Relaxed structures from a DFT study of the reaction GaCl3(g) + H* → GaCl2* + HCl(g) (exchange with a surface group; the two bonds swap partners) at a surface Ge atom next to Si on H-covered Si(001)-2×1

They can include metastable forms and reference structures, such as a clean host or a free molecule. Learned potentials proposed many of the starting structures, and made any amorphous part.

A slab (Cl3GaGeH48Si111), relaxed in r2SCAN+rVV10 with the first 64 atoms held:
164
Lattice="15.3748 0 0 0 15.3748 0 0 0 25" pbc="T T F"
H 1.922 0.789 6
H 5.766 0.789 6
H 9.609 0.789 6
H 13.453 0.789 6
H 1.922 3.055 6
H 5.766 3.055 6
H 9.609 3.055 6
H 13.453 3.055 6
H 1.922 4.633 6
H 5.766 4.633 6
H 9.609 4.633 6
H 13.453 4.633 6
H 1.922 6.899 6
H 5.766 6.899 6
H 9.609 6.899 6
H 13.453 6.899 6
H 1.922 8.476 6
H 5.766 8.476 6
H 9.609 8.476 6
H 13.453 8.476 6
H 1.922 10.742 6
H 5.766 10.742 6
H 9.609 10.742 6
H 13.453 10.742 6
H 1.922 12.32 6
H 5.766 12.32 6
H 9.609 12.32 6
H 13.453 12.32 6
H 1.922 14.586 6
H 5.766 14.586 6
H 9.609 14.586 6
H 13.453 14.586 6
Si 1.922 1.922 6.968
Si 5.766 1.922 6.968
Si 9.609 1.922 6.968
Si 13.453 1.922 6.968
Si 1.922 5.766 6.968
Si 5.766 5.766 6.968
Si 9.609 5.766 6.968
Si 13.453 5.766 6.968
Si 1.922 9.609 6.968
Si 5.766 9.609 6.968
Si 9.609 9.609 6.968
Si 13.453 9.609 6.968
Si 1.922 13.453 6.968
Si 5.766 13.453 6.968
Si 9.609 13.453 6.968
Si 13.453 13.453 6.968
Si 0 1.922 8.327
Si 3.844 1.922 8.327
Si 7.687 1.922 8.327
Si 11.531 1.922 8.327
Si 0 5.766 8.327
Si 3.844 5.766 8.327
Si 7.687 5.766 8.327
Si 11.531 5.766 8.327
Si 0 9.609 8.327
Si 3.844 9.609 8.327
Si 7.687 9.609 8.327
Si 11.531 9.609 8.327
Si 0 13.453 8.327
Si 3.844 13.453 8.327
Si 7.687 13.453 8.327
Si 11.531 13.453 8.327
Si 3.878 0 9.685
Si 7.653 0 9.685
Si 11.566 0 9.681
Si 15.345 0 9.681
Si 3.876 3.843 9.684
Si 7.651 3.845 9.687
Si 11.563 3.843 9.681
Si 15.347 3.842 9.68
Si 3.877 7.687 9.689
Si 7.65 7.687 9.689
Si 11.559 7.687 9.686
Si 15.347 7.687 9.683
Si 3.876 11.531 9.684
Si 7.651 11.53 9.687
Si 11.563 11.532 9.681
Si 15.347 11.532 9.68
Si 1.923 0 10.957
Si 9.612 0 10.953
Si 1.923 3.845 10.96
Si 9.609 3.84 10.957
Si 1.924 7.687 10.965
Si 9.603 7.687 10.966
Si 1.923 11.53 10.96
Si 9.609 11.535 10.957
Si 5.765 0 11.13
Si 13.455 0 11.118
Si 5.761 3.844 11.133
Si 13.456 3.835 11.112
Si 5.765 7.687 11.141
Si 13.454 7.687 11.117
Si 5.761 11.53 11.133
Si 13.456 11.54 11.112
Si 1.923 1.921 12.272
Si 9.613 1.919 12.272
Si 1.927 5.763 12.28
Si 9.608 5.76 12.28
Si 1.927 9.612 12.279
Si 9.608 9.615 12.28
Si 1.923 13.454 12.272
Si 9.613 13.456 12.272
Si 5.763 1.922 12.535
Si 13.458 1.918 12.518
Si 5.743 5.763 12.546
Si 13.462 5.755 12.502
Si 5.743 9.611 12.546
Si 13.462 9.62 12.502
Si 5.763 13.453 12.535
Si 13.458 13.457 12.518
Si 11.445 5.744 13.749
Si 11.445 9.631 13.749
Si 0.108 1.919 13.763
Si 3.729 1.923 13.773
Si 7.802 1.914 13.766
Si 11.431 1.916 13.758
Si 7.781 5.699 13.772
Si 0.1 5.758 13.754
Si 3.718 5.768 13.802
Si 0.1 9.617 13.754
Si 3.718 9.607 13.802
Si 7.781 9.676 13.772
Si 0.108 13.455 13.763
Si 3.729 13.452 13.773
Si 7.802 13.461 13.766
Si 11.431 13.459 13.758
Ge 8.496 7.687 14.88
Si 0.714 0 14.986
Si 3.122 0 14.99
Si 8.413 0 14.989
Si 10.821 0 14.986
Si 0.703 3.841 14.984
Si 3.11 3.835 15.002
Si 8.432 3.81 15.01
Si 10.835 3.834 14.985
Si 0.674 7.687 14.966
Si 3.073 7.688 15.008
Si 10.932 7.687 14.961
Si 0.703 11.534 14.984
Si 3.11 11.539 15.002
Si 10.835 11.541 14.985
Si 8.431 11.565 15.01
H 0.173 0 16.377
H 3.656 0 16.383
H 7.877 0 16.382
H 11.362 0 16.377
H 0.155 3.842 16.372
H 3.623 3.81 16.401
H 7.915 3.798 16.406
H 11.382 3.839 16.374
H 0.124 7.687 16.354
H 3.519 7.688 16.422
H 8.102 7.687 16.45
H 11.386 7.688 16.381
H 0.155 11.532 16.372
H 11.382 11.536 16.374
H 3.624 11.566 16.401
H 7.914 11.576 16.405
Cl 5.757 5.864 17.101
Cl 5.758 9.508 17.108
Ga 6.768 7.685 17.618
Cl 7.917 7.68 19.408

A slab (Cl3GaGeH48Si111), relaxed in r2SCAN+rVV10 with the first 64 atoms held:
164
Lattice="15.3748 0 0 0 15.3748 0 0 0 25" pbc="T T F"
H 1.922 0.789 6
H 5.766 0.789 6
H 9.609 0.789 6
H 13.453 0.789 6
H 1.922 3.055 6
H 5.766 3.055 6
H 9.609 3.055 6
H 13.453 3.055 6
H 1.922 4.633 6
H 5.766 4.633 6
H 9.609 4.633 6
H 13.453 4.633 6
H 1.922 6.899 6
H 5.766 6.899 6
H 9.609 6.899 6
H 13.453 6.899 6
H 1.922 8.476 6
H 5.766 8.476 6
H 9.609 8.476 6
H 13.453 8.476 6
H 1.922 10.742 6
H 5.766 10.742 6
H 9.609 10.742 6
H 13.453 10.742 6
H 1.922 12.32 6
H 5.766 12.32 6
H 9.609 12.32 6
H 13.453 12.32 6
H 1.922 14.586 6
H 5.766 14.586 6
H 9.609 14.586 6
H 13.453 14.586 6
Si 1.922 1.922 6.968
Si 5.766 1.922 6.968
Si 9.609 1.922 6.968
Si 13.453 1.922 6.968
Si 1.922 5.766 6.968
Si 5.766 5.766 6.968
Si 9.609 5.766 6.968
Si 13.453 5.766 6.968
Si 1.922 9.609 6.968
Si 5.766 9.609 6.968
Si 9.609 9.609 6.968
Si 13.453 9.609 6.968
Si 1.922 13.453 6.968
Si 5.766 13.453 6.968
Si 9.609 13.453 6.968
Si 13.453 13.453 6.968
Si 0 1.922 8.327
Si 3.844 1.922 8.327
Si 7.687 1.922 8.327
Si 11.531 1.922 8.327
Si 0 5.766 8.327
Si 3.844 5.766 8.327
Si 7.687 5.766 8.327
Si 11.531 5.766 8.327
Si 0 9.609 8.327
Si 3.844 9.609 8.327
Si 7.687 9.609 8.327
Si 11.531 9.609 8.327
Si 0 13.453 8.327
Si 3.844 13.453 8.327
Si 7.687 13.453 8.327
Si 11.531 13.453 8.327
Si 3.875 0 9.683
Si 7.654 0 9.684
Si 11.567 0 9.683
Si 15.342 0 9.684
Si 3.873 3.843 9.682
Si 7.654 3.844 9.684
Si 11.567 3.843 9.683
Si 15.343 3.843 9.683
Si 3.875 7.687 9.685
Si 7.655 7.687 9.686
Si 11.562 7.687 9.688
Si 15.34 7.687 9.686
Si 3.873 11.532 9.682
Si 7.654 11.53 9.684
Si 11.567 11.531 9.683
Si 15.343 11.531 9.683
Si 1.922 0 10.959
Si 9.612 0 10.953
Si 1.921 3.843 10.96
Si 9.612 3.839 10.955
Si 1.921 7.687 10.961
Si 9.607 7.687 10.966
Si 1.921 11.531 10.96
Si 9.612 11.536 10.955
Si 5.764 0 11.124
Si 13.454 0 11.127
Si 5.761 3.838 11.121
Si 13.456 3.84 11.125
Si 5.766 7.687 11.127
Si 13.451 7.687 11.131
Si 5.761 11.537 11.121
Si 13.456 11.534 11.125
Si 1.922 1.921 12.275
Si 9.612 1.919 12.271
Si 1.921 5.765 12.276
Si 9.617 5.758 12.278
Si 1.921 9.61 12.276
Si 9.617 9.617 12.277
Si 1.922 13.453 12.275
Si 9.612 13.456 12.271
Si 5.763 1.92 12.527
Si 13.453 1.921 12.53
Si 5.749 5.759 12.522
Si 13.457 5.76 12.528
Si 5.749 9.615 12.521
Si 13.457 9.615 12.528
Si 5.763 13.455 12.527
Si 13.453 13.453 12.53
Si 7.782 5.697 13.749
Si 7.782 9.678 13.749
Si 0.11 1.922 13.769
Si 3.733 1.922 13.77
Si 7.798 1.914 13.758
Si 11.421 1.922 13.768
Si 11.43 5.749 13.776
Si 0.111 5.764 13.772
Si 3.728 5.765 13.774
Si 0.111 9.61 13.772
Si 3.728 9.61 13.774
Si 11.43 9.626 13.775
Si 0.11 13.453 13.769
Si 3.733 13.453 13.77
Si 7.798 13.461 13.758
Si 11.421 13.452 13.768
Ge 8.451 7.687 14.884
Si 0.718 0 14.989
Si 3.126 0 14.99
Si 8.405 0 14.984
Si 10.813 0 14.986
Si 0.718 3.842 14.991
Si 3.126 3.841 14.994
Si 8.405 3.812 15.008
Si 10.814 3.833 15.008
Si 0.717 7.687 14.992
Si 3.127 7.687 14.997
Si 10.895 7.688 14.995
Si 0.718 11.532 14.992
Si 3.126 11.533 14.994
Si 10.814 11.541 15.008
Si 8.405 11.563 15.008
H 7.777 7.686 16.347
H 0.181 0 16.382
H 3.663 0 16.382
H 7.863 0 16.374
H 11.348 0 16.38
H 0.179 3.842 16.383
H 3.665 3.843 16.385
H 7.83 3.805 16.381
H 11.363 3.822 16.393
H 0.178 7.687 16.383
H 3.666 7.688 16.388
H 11.385 7.689 16.398
H 0.179 11.532 16.384
H 3.665 11.532 16.385
H 7.83 11.569 16.381
H 11.362 11.552 16.393
Ga 8.303 7.679 18.073
Cl 9.439 5.867 18.183
Cl 9.418 9.501 18.198
Cl 6.328 7.661 18.872

A slab (Cl2GaGeH47Si111), relaxed in r2SCAN+rVV10 with the first 64 atoms held:
162
Lattice="15.3748 0 0 0 15.3748 0 0 0 25" pbc="T T F"
H 1.922 0.789 6
H 5.766 0.789 6
H 9.609 0.789 6
H 13.453 0.789 6
H 1.922 3.055 6
H 5.766 3.055 6
H 9.609 3.055 6
H 13.453 3.055 6
H 1.922 4.633 6
H 5.766 4.633 6
H 9.609 4.633 6
H 13.453 4.633 6
H 1.922 6.899 6
H 5.766 6.899 6
H 9.609 6.899 6
H 13.453 6.899 6
H 1.922 8.476 6
H 5.766 8.476 6
H 9.609 8.476 6
H 13.453 8.476 6
H 1.922 10.742 6
H 5.766 10.742 6
H 9.609 10.742 6
H 13.453 10.742 6
H 1.922 12.32 6
H 5.766 12.32 6
H 9.609 12.32 6
H 13.453 12.32 6
H 1.922 14.586 6
H 5.766 14.586 6
H 9.609 14.586 6
H 13.453 14.586 6
Si 1.922 1.922 6.968
Si 5.766 1.922 6.968
Si 9.609 1.922 6.968
Si 13.453 1.922 6.968
Si 1.922 5.766 6.968
Si 5.766 5.766 6.968
Si 9.609 5.766 6.968
Si 13.453 5.766 6.968
Si 1.922 9.609 6.968
Si 5.766 9.609 6.968
Si 9.609 9.609 6.968
Si 13.453 9.609 6.968
Si 1.922 13.453 6.968
Si 5.766 13.453 6.968
Si 9.609 13.453 6.968
Si 13.453 13.453 6.968
Si 0 1.922 8.327
Si 3.844 1.922 8.327
Si 7.687 1.922 8.327
Si 11.531 1.922 8.327
Si 0 5.766 8.327
Si 3.844 5.766 8.327
Si 7.687 5.766 8.327
Si 11.531 5.766 8.327
Si 0 9.609 8.327
Si 3.844 9.609 8.327
Si 7.687 9.609 8.327
Si 11.531 9.609 8.327
Si 0 13.453 8.327
Si 3.844 13.453 8.327
Si 7.687 13.453 8.327
Si 11.531 13.453 8.327
Si 3.876 0 9.684
Si 7.654 0 9.685
Si 11.565 0 9.684
Si 15.342 0 9.684
Si 3.875 3.843 9.683
Si 7.654 3.844 9.685
Si 11.567 3.842 9.681
Si 15.344 3.844 9.684
Si 3.875 7.687 9.685
Si 7.653 7.687 9.685
Si 11.563 7.687 9.685
Si 15.342 7.687 9.685
Si 3.875 11.532 9.683
Si 7.655 11.531 9.684
Si 11.566 11.532 9.682
Si 15.342 11.532 9.683
Si 1.922 0.002 10.959
Si 9.61 -0.001 10.957
Si 1.923 3.846 10.961
Si 9.613 3.838 10.953
Si 1.922 7.686 10.961
Si 9.607 7.686 10.96
Si 1.921 11.533 10.958
Si 9.612 11.534 10.956
Si 5.764 0 11.126
Si 13.453 0 11.126
Si 5.762 3.841 11.125
Si 13.455 3.842 11.124
Si 5.765 7.686 11.127
Si 13.452 7.688 11.127
Si 5.764 11.534 11.125
Si 13.454 11.534 11.124
Si 1.923 1.923 12.276
Si 9.61 1.919 12.273
Si 1.926 5.766 12.281
Si 9.612 5.759 12.269
Si 1.919 9.611 12.272
Si 9.613 9.612 12.272
Si 1.921 13.454 12.274
Si 9.61 13.453 12.275
Si 5.763 1.921 12.529
Si 13.455 1.921 12.528
Si 5.753 5.762 12.527
Si 13.456 5.763 12.525
Si 5.755 9.611 12.525
Si 13.454 9.613 12.524
Si 5.763 13.454 12.528
Si 13.453 13.454 12.529
Si 7.79 5.723 13.744
Si 7.792 9.649 13.75
Si 0.11 1.923 13.769
Si 3.733 1.925 13.772
Si 7.797 1.914 13.764
Si 11.423 1.92 13.766
Si 0.109 5.764 13.769
Si 3.733 5.768 13.786
Si 11.424 5.757 13.766
Si 0.107 9.613 13.767
Si 3.727 9.611 13.77
Si 11.424 9.622 13.768
Si 0.109 13.454 13.769
Si 3.733 13.455 13.769
Si 7.796 13.458 13.766
Si 11.421 13.454 13.769
Si 0.717 0.001 14.989
Si 3.126 0.002 14.99
Si 8.405 -0.001 14.989
Si 10.813 0.001 14.989
Si 0.718 3.844 14.991
Si 3.127 3.843 15.001
Si 8.404 3.827 14.991
Si 10.812 3.838 14.989
Si 0.709 7.69 14.986
Si 3.116 7.694 14.995
Ge 8.41 7.678 14.973
Si 10.86 7.69 14.985
Si 0.716 11.533 14.989
Si 3.124 11.534 14.99
Si 8.402 11.546 14.997
Si 10.81 11.537 14.997
H 0.18 0 16.381
H 3.661 0 16.383
H 7.867 0 16.38
H 11.35 0.001 16.382
H 0.175 3.843 16.382
H 3.659 3.836 16.394
H 7.869 3.838 16.383
H 11.35 3.841 16.381
H 0.17 7.692 16.378
H 3.635 7.715 16.392
H 11.372 7.688 16.387
H 0.179 11.531 16.381
H 3.661 11.532 16.382
H 7.853 11.533 16.384
H 11.349 11.533 16.388
Ga 7.466 7.623 17.169
Cl 5.983 6.161 17.696
Cl 7.938 8.973 18.757
